Relaxed surfaces of ErNi2Si2 (I4/mmm)

Miller indices refer to the conventional cell with roughly a = 3.9 Å, c = 9.5 Å. A slab's termination, or an adsorbate's site, needn't be the most stable one. Unless it was free, the lattice is the bulk crystal's, which may come from another functional.

A (103) slab (3 Er, 6 Ni and 6 Si atoms), relaxed in RPBE:
15
Lattice="3.9826 0 0 -1.9913 7.6539 0 0 0 21.5043" pbc="T T F"
Si 0 6.776 7.935
Ni 1.992 1.409 7.962
Er 1.991 4.603 8.404
Si 0 2.317 8.485
Ni 1.991 7.593 8.787
Ni 0 6.057 10.135
Si 0 3.742 10.487
Er 1.991 1.437 10.752
Si 1.991 6.786 11.017
Ni 1.991 4.471 11.369
Ni 0 2.935 12.717
Si 0 0.557 13.019
Er 0 5.925 13.101
Ni 1.991 1.465 13.542
Si 1.991 3.752 13.569

A (103) slab with H added as an adsorbate (6 Er, 1 H, 12 Ni and 12 Si atoms), relaxed in RPBE with the first 16 atoms held:
31
Lattice="1.9913 7.6539 0 -7.9652 0 0 0 0 21.5043" pbc="T T F"
Ni -5.974 1.409 6.712
Ni -1.991 1.409 6.712
Si -3.982 6.776 6.685
Si 0 6.776 6.685
Si -3.982 2.317 7.235
Si 0 2.317 7.235
Er -5.974 4.603 7.154
Er -1.991 4.603 7.154
Ni -5.974 7.593 7.537
Ni -1.991 7.593 7.537
Ni -3.982 6.057 8.885
Ni 0 6.057 8.885
Si -3.983 3.742 9.237
Si 0 3.742 9.237
Er -5.974 1.437 9.502
Er -1.991 1.437 9.502
Si -5.973 6.775 9.776
Si -1.991 6.785 9.769
Ni -5.973 4.459 10.118
Ni -1.992 4.477 10.13
Ni -3.988 2.956 11.481
Ni 0.003 2.963 11.48
Si 0.002 0.591 11.748
Si -3.985 0.574 11.755
Er 0.021 5.949 11.868
Er -4.004 5.956 11.869
Ni -5.972 1.478 12.336
Ni -1.994 1.473 12.286
Si -5.974 3.757 12.294
Si -1.994 3.758 12.319
H -5.975 5.124 13.201

A (103) slab with H added as an adsorbate (6 Er, 1 H, 12 Ni and 12 Si atoms), relaxed in RPBE with the first 16 atoms held:
31
Lattice="1.9913 7.6539 0 -7.9652 0 0 0 0 21.5043" pbc="T T F"
Ni -5.974 1.409 6.712
Ni -1.991 1.409 6.712
Si -3.982 6.776 6.685
Si 0 6.776 6.685
Si -3.982 2.317 7.235
Si 0 2.317 7.235
Er -5.974 4.603 7.154
Er -1.991 4.603 7.154
Ni -5.974 7.593 7.537
Ni -1.991 7.593 7.537
Ni -3.982 6.057 8.885
Ni 0 6.057 8.885
Si -3.983 3.742 9.237
Si 0 3.742 9.237
Er -5.974 1.437 9.502
Er -1.991 1.437 9.502
Si -5.973 6.781 9.749
Si -1.991 6.78 9.774
Ni -5.972 4.476 10.13
Ni -1.993 4.466 10.123
Ni -3.982 2.972 11.473
Ni -0.001 2.986 11.487
Si -3.981 0.577 11.761
Si -0.001 0.598 11.792
Er -4.017 5.967 11.874
Er 0.033 5.968 11.876
Ni -5.967 1.495 12.257
Ni -1.997 1.505 12.252
Si -5.97 3.771 12.327
Si -1.995 3.794 12.325
H -5.974 6.765 12.692

A (103) slab with N added as an adsorbate (6 Er, 1 N, 12 Ni and 12 Si atoms), relaxed in RPBE with the first 16 atoms held:
31
Lattice="1.9913 7.6539 0 -7.9652 0 0 0 0 21.5043" pbc="T T F"
Ni -5.974 1.409 6.712
Ni -1.991 1.409 6.712
Si -3.982 6.776 6.685
Si 0 6.776 6.685
Si -3.982 2.317 7.235
Si 0 2.317 7.235
Er -5.974 4.603 7.154
Er -1.991 4.603 7.154
Ni -5.974 7.593 7.537
Ni -1.991 7.593 7.537
Ni -3.982 6.057 8.885
Ni 0 6.057 8.885
Si -3.983 3.742 9.237
Si 0 3.742 9.237
Er -5.974 1.437 9.502
Er -1.991 1.437 9.502
Si -5.976 6.801 9.754
Si -1.988 6.786 9.79
Ni -5.97 4.454 10.081
Ni -1.995 4.489 10.132
Ni -3.98 2.938 11.442
Ni -0.008 2.984 11.437
Si -0.006 0.672 11.667
Si -3.972 0.573 11.768
Er -4.13 5.987 12.044
Er 0.151 5.972 12.047
Ni -5.971 1.461 12.304
Ni -1.992 1.473 12.32
Si -5.971 3.71 12.34
Si -2.001 3.74 12.292
N -5.964 5.252 13.07
